Relaxed structures: Fm-3m HoN(100) on F-43m GaAs(110)

6 cells of HoN(100) on 3 of GaAs(110), with [011] along [1-1-2]; the film is strained by +1.0% and −4.8% in the plane and +0.9% along its normal. The learned potential PET-MAD placed the film on the substrate, for up to three pairs of terminations. DFT then relaxed up to 6 Å on each side of the interface, with the rest of the substrate held and the rest of the film rigid, and the same atoms of each slab alone.

The interface (36 As, 36 Ga, 60 Ho and 60 N atoms), relaxed in r2SCAN+rVV10:
192
Lattice="3.9949 5.6497 0 -7.9899 5.6497 0 0 0 60.48" pbc="T T F"
As -0.008 1.229 6.666
As -4.003 6.878 6.666
As -0.008 6.878 6.666
Ga -2.005 2.421 7.335
Ga -6 8.071 7.335
Ga -2.005 8.071 7.335
Ga -0.001 0.015 8.82
Ga -3.996 5.665 8.82
Ga -0.001 5.665 8.82
As -5.995 4.246 8.919
As -2 4.246 8.919
As 1.995 4.246 8.919
As -0.001 1.387 10.885
Ga -1.998 2.811 10.917
As -3.996 7.037 10.885
As -0.001 7.037 10.885
Ga -5.993 8.46 10.917
Ga -1.998 8.46 10.917
Ga 0 0 12.899
As -5.992 4.237 12.899
As -1.998 4.237 12.899
As 1.998 4.237 12.899
Ga -3.995 5.65 12.899
Ga 0 5.65 12.899
As 0 1.412 14.896
Ga -1.998 2.825 14.896
Ga 1.998 2.825 14.896
As -3.995 7.062 14.896
As 0 7.062 14.896
Ga -1.998 8.475 14.896
Ga 0 0 16.894
As -5.992 4.237 16.894
As -1.998 4.237 16.894
As 1.998 4.237 16.894
Ga -3.995 5.65 16.894
Ga 0 5.65 16.894
As 0 1.412 18.891
Ga -1.998 2.825 18.891
Ga 1.998 2.825 18.891
As -3.995 7.062 18.891
As 0 7.062 18.891
Ga -1.998 8.475 18.891
Ga 0 0 20.889
As -5.992 4.237 20.889
As -1.998 4.237 20.889
As 1.998 4.237 20.889
Ga -3.995 5.65 20.889
Ga 0 5.65 20.889
As 0 1.412 22.886
Ga -1.998 2.825 22.886
Ga 1.998 2.825 22.886
As -3.995 7.062 22.886
As 0 7.062 22.886
Ga -1.998 8.475 22.886
As 1.961 4.263 24.845
As -2.003 4.235 24.887
Ga -3.999 5.643 24.857
Ga 3.985 5.638 24.87
As -1.995 9.871 24.892
Ga -0.02 5.694 24.962
Ga 1.903 2.906 26.849
As -4.054 7.172 26.785
As -0.069 1.449 26.861
Ga -2.085 2.872 26.918
Ga -1.972 8.431 26.88
As -0.002 6.991 27.095
Ga -3.984 5.388 28.36
Ga -4.02 10.939 28.453
As -1.958 9.783 28.922
As 2.009 3.981 29.01
As -2.074 4.129 29.017
Ga 0.065 5.599 29.28
N 0.183 6.092 31.192
Ho -0.13 8.487 31.584
Ho 0.517 3.625 31.739
Ho -2.17 5.594 31.72
Ho -4.786 7.511 31.729
N 0.836 1.341 31.824
N -4.433 5.161 31.84
Ho 2.551 6.532 31.763
Ho -2.805 10.297 31.757
N -1.767 3.187 31.925
N 2.898 4.216 31.935
N -2.472 7.902 31.867
Ho -1.821 3.238 34.15
N 0.528 3.736 34.13
Ho -4.467 5.121 34.148
N -2.099 5.599 34.139
N 2.489 6.521 34.144
Ho -2.454 7.951 34.138
N -0.139 8.387 34.115
Ho 0.869 1.348 34.172
Ho 2.855 4.173 34.17
Ho 0.189 6.067 34.248
N -4.816 7.464 34.154
N -2.777 10.314 34.177
N 0.863 1.354 36.604
N -1.801 3.237 36.604
Ho 0.53 3.708 36.604
N 2.86 4.179 36.604
N -4.464 5.12 36.604
Ho -2.134 5.591 36.604
N 0.197 6.062 36.604
Ho 2.527 6.533 36.604
Ho -4.797 7.474 36.604
N -2.466 7.945 36.604
Ho -0.136 8.416 36.604
Ho -2.799 10.299 36.604
Ho 0.863 1.354 39.047
Ho -1.801 3.237 39.047
N 0.53 3.708 39.047
Ho 2.86 4.179 39.047
Ho -4.464 5.12 39.047
N -2.134 5.591 39.047
Ho 0.197 6.062 39.047
N 2.527 6.533 39.047
N -4.797 7.474 39.047
Ho -2.466 7.945 39.047
N -0.136 8.416 39.047
N -2.799 10.299 39.047
N 0.863 1.354 41.49
N -1.801 3.237 41.49
Ho 0.53 3.708 41.49
N 2.86 4.179 41.49
N -4.464 5.12 41.49
Ho -2.134 5.591 41.49
N 0.197 6.062 41.49
Ho 2.527 6.533 41.49
Ho -4.797 7.474 41.49
N -2.466 7.945 41.49
Ho -0.136 8.416 41.49
Ho -2.799 10.299 41.49
Ho 0.863 1.354 43.933
Ho -1.801 3.237 43.933
N 0.53 3.708 43.933
Ho 2.86 4.179 43.933
Ho -4.464 5.12 43.933
N -2.134 5.591 43.933
Ho 0.197 6.062 43.933
N 2.527 6.533 43.933
N -4.797 7.474 43.933
Ho -2.466 7.945 43.933
N -0.136 8.416 43.933
N -2.799 10.299 43.933
N 0.863 1.354 46.376
N -1.801 3.237 46.376
Ho 0.53 3.708 46.376
N 2.86 4.179 46.376
N -4.464 5.12 46.376
Ho -2.134 5.591 46.376
N 0.197 6.062 46.376
Ho 2.527 6.533 46.376
Ho -4.797 7.474 46.376
N -2.466 7.945 46.376
Ho -0.136 8.416 46.376
Ho -2.799 10.299 46.376
Ho 0.863 1.354 48.819
Ho -1.801 3.237 48.819
N 0.53 3.708 48.819
Ho 2.86 4.179 48.819
Ho -4.464 5.12 48.819
N -2.134 5.591 48.819
Ho 0.197 6.062 48.819
N 2.527 6.533 48.819
N -4.797 7.474 48.819
Ho -2.466 7.945 48.819
N -0.136 8.416 48.819
N -2.799 10.299 48.819
N 0.862 1.356 51.318
N -1.802 3.239 51.318
Ho 0.531 3.706 51.304
N 2.859 4.181 51.318
N -4.465 5.122 51.318
Ho -2.133 5.589 51.304
N 0.196 6.064 51.318
Ho 2.528 6.531 51.304
Ho -4.796 7.473 51.304
N -2.467 7.947 51.318
Ho -0.135 8.414 51.304
Ho -2.799 10.297 51.304
Ho 0.862 1.351 53.726
Ho -1.801 3.234 53.726
N 0.529 3.707 53.671
Ho 2.86 4.176 53.726
Ho -4.465 5.118 53.726
N -2.135 5.59 53.671
Ho 0.196 6.059 53.726
N 2.526 6.532 53.671
N -4.798 7.474 53.671
Ho -2.467 7.943 53.726
N -0.137 8.415 53.671
N -2.8 10.298 53.671

The strained slab of Fm-3m HoN(100) alone (60 Ho and 60 N atoms), relaxed in r2SCAN+rVV10:
120
Lattice="3.9949 5.6497 0 -7.9899 5.6497 0 0 0 35.84" pbc="T T F"
N 0.828 1.37 7.046
N -1.835 3.253 7.046
Ho 0.496 3.723 6.995
N 2.826 4.195 7.046
N -4.498 5.136 7.046
Ho -2.168 5.607 6.995
N 0.163 6.078 7.046
Ho 2.493 6.548 6.995
Ho -4.831 7.49 6.995
N -2.501 7.961 7.046
Ho -0.17 8.431 6.995
Ho -2.834 10.315 6.995
Ho 0.829 1.369 9.375
Ho -1.835 3.253 9.375
N 0.496 3.724 9.355
Ho 2.826 4.194 9.375
Ho -4.498 5.136 9.375
N -2.168 5.607 9.355
Ho 0.163 6.077 9.375
N 2.493 6.549 9.355
N -4.831 7.49 9.355
Ho -2.501 7.961 9.375
N -0.17 8.432 9.355
N -2.834 10.315 9.355
N 0.829 1.37 11.814
N -1.835 3.253 11.814
Ho 0.496 3.724 11.814
N 2.826 4.194 11.814
N -4.498 5.136 11.814
Ho -2.168 5.607 11.814
N 0.163 6.078 11.814
Ho 2.493 6.548 11.814
Ho -4.831 7.49 11.814
N -2.501 7.961 11.814
Ho -0.17 8.432 11.814
Ho -2.834 10.315 11.814
Ho 0.829 1.37 14.257
Ho -1.835 3.253 14.257
N 0.496 3.724 14.257
Ho 2.826 4.194 14.257
Ho -4.498 5.136 14.257
N -2.168 5.607 14.257
Ho 0.163 6.078 14.257
N 2.493 6.548 14.257
N -4.831 7.49 14.257
Ho -2.501 7.961 14.257
N -0.17 8.432 14.257
N -2.834 10.315 14.257
N 0.829 1.37 16.7
N -1.835 3.253 16.7
Ho 0.496 3.724 16.7
N 2.826 4.194 16.7
N -4.498 5.136 16.7
Ho -2.168 5.607 16.7
N 0.163 6.078 16.7
Ho 2.493 6.548 16.7
Ho -4.831 7.49 16.7
N -2.501 7.961 16.7
Ho -0.17 8.432 16.7
Ho -2.834 10.315 16.7
Ho 0.829 1.37 19.142
Ho -1.835 3.253 19.142
N 0.496 3.724 19.142
Ho 2.826 4.194 19.142
Ho -4.498 5.136 19.142
N -2.168 5.607 19.142
Ho 0.163 6.078 19.142
N 2.493 6.548 19.142
N -4.831 7.49 19.142
Ho -2.501 7.961 19.142
N -0.17 8.432 19.142
N -2.834 10.315 19.142
N 0.829 1.37 21.585
N -1.835 3.253 21.585
Ho 0.496 3.724 21.585
N 2.826 4.194 21.585
N -4.498 5.136 21.585
Ho -2.168 5.607 21.585
N 0.163 6.078 21.585
Ho 2.493 6.548 21.585
Ho -4.831 7.49 21.585
N -2.501 7.961 21.585
Ho -0.17 8.432 21.585
Ho -2.834 10.315 21.585
Ho 0.829 1.37 24.028
Ho -1.835 3.253 24.028
N 0.496 3.724 24.028
Ho 2.826 4.194 24.028
Ho -4.498 5.136 24.028
N -2.168 5.607 24.028
Ho 0.163 6.078 24.028
N 2.493 6.548 24.028
N -4.831 7.49 24.028
Ho -2.501 7.961 24.028
N -0.17 8.432 24.028
N -2.834 10.315 24.028
N 0.828 1.371 26.528
N -1.836 3.255 26.528
Ho 0.496 3.722 26.514
N 2.825 4.196 26.528
N -4.499 5.138 26.528
Ho -2.167 5.605 26.514
N 0.162 6.08 26.528
Ho 2.494 6.547 26.514
Ho -4.83 7.489 26.514
N -2.502 7.963 26.528
Ho -0.169 8.43 26.514
Ho -2.833 10.313 26.514
Ho 0.828 1.367 28.936
Ho -1.835 3.25 28.936
N 0.495 3.723 28.88
Ho 2.825 4.192 28.936
Ho -4.499 5.134 28.936
N -2.169 5.606 28.88
Ho 0.162 6.075 28.936
N 2.492 6.548 28.88
N -4.832 7.489 28.88
Ho -2.501 7.958 28.936
N -0.171 8.431 28.88
N -2.834 10.314 28.88
